Relaxed surfaces of Ba4NbBi4 (P42/nmc)

Miller indices refer to the conventional cell with roughly a = 10.2 Å, c = 7.3 Å. A slab's termination, or an adsorbate's site, needn't be the most stable one. Unless it was free, the lattice is the bulk crystal's, which may come from another functional.

A (110) slab (16 Ba, 16 Bi and 4 Nb atoms, net moment 4 μB), relaxed in r2SCAN+rVV10:
36
Lattice="7.3374 0 0 0 14.389 0 0 0 26.9339" pbc="T T F"
Bi 2.078 1.562 8.099
Ba 5.925 2.092 8.054
Ba 2.256 5.102 8.054
Bi 5.747 5.632 8.099
Bi 1.591 8.757 8.099
Ba 5.081 9.287 8.054
Ba 1.412 12.297 8.054
Bi 5.259 12.827 8.099
Nb 3.669 0 9.705
Nb 0 7.195 9.705
Bi 5.132 1.659 11.499
Bi 1.463 5.535 11.499
Bi 5.874 8.854 11.499
Bi 2.205 12.73 11.499
Ba 1.414 1.943 11.82
Ba 5.083 5.252 11.82
Ba 2.255 9.137 11.82
Ba 5.923 12.446 11.82
Ba 5.083 1.943 15.114
Ba 1.414 5.252 15.114
Ba 5.923 9.137 15.114
Ba 2.255 12.446 15.114
Bi 1.463 1.659 15.435
Bi 5.132 5.535 15.435
Bi 2.205 8.854 15.435
Bi 5.874 12.73 15.435
Nb 0 0 17.229
Nb 3.669 7.195 17.229
Bi 5.747 1.562 18.835
Bi 2.078 5.632 18.835
Bi 5.259 8.757 18.835
Bi 1.591 12.827 18.835
Ba 2.256 2.092 18.88
Ba 5.925 5.102 18.88
Ba 1.412 9.287 18.88
Ba 5.081 12.297 18.88

A (210) slab (24 Ba, 24 Bi and 6 Nb atoms, net moment 6 μB), relaxed in r2SCAN+rVV10 with the first 32 atoms held:
54
Lattice="7.3374 0 0 0 22.751 0 0 0 32.1585" pbc="T T F"
Bi 5.817 5.589 12.47
Ba 2.253 16.955 12.45
Nb 3.669 11.376 12.667
Ba 2.253 5.796 12.883
Bi 5.817 17.162 12.863
Bi 2.148 9.297 13.706
Ba 5.085 20.692 13.696
Ba 5.921 8.884 13.912
Bi 1.521 20.279 13.903
Ba 1.416 1.029 14.725
Bi 5.189 12.415 14.745
Nb 0 18.201 14.942
Bi 5.189 1.236 15.138
Ba 1.416 12.621 15.158
Ba 5.921 4.767 15.971
Bi 1.521 16.122 15.981
Bi 2.148 4.353 16.178
Ba 5.085 15.709 16.187
Ba 2.253 7.855 17
Bi 5.817 19.24 17.02
Nb 3.669 2.275 17.217
Bi 5.817 8.061 17.414
Ba 2.253 19.447 17.433
Ba 5.085 11.592 18.246
Bi 2.148 0.197 18.256
Bi 1.521 11.179 18.453
Ba 5.921 22.535 18.463
Bi 5.189 3.314 19.295
Ba 1.416 14.68 19.276
Nb 0 9.1 19.492
Ba 1.416 3.521 19.708
Bi 5.189 14.887 19.689
Ba 2.254 3.355 8.116
Bi 5.75 3.623 8.294
Bi 1.588 6.687 9.249
Ba 5.098 7.142 9.309
Nb 0.006 4.635 10.265
Ba 1.436 10.061 10.255
Bi 5.252 10.441 10.59
Bi 1.531 2.503 11.409
Bi 2.13 13.439 11.617
Ba 5.921 13.898 11.567
Ba 5.128 2.253 11.701
Bi 1.538 7.037 20.541
Ba 5.878 18.223 20.458
Ba 5.085 6.578 20.592
Bi 2.138 17.973 20.75
Bi 5.754 10.035 21.569
Ba 2.233 10.415 21.903
Nb 3.663 15.841 21.893
Ba 5.908 13.334 22.849
Bi 2.081 13.789 22.91
Bi 5.257 16.853 23.865
Ba 1.415 17.121 24.043
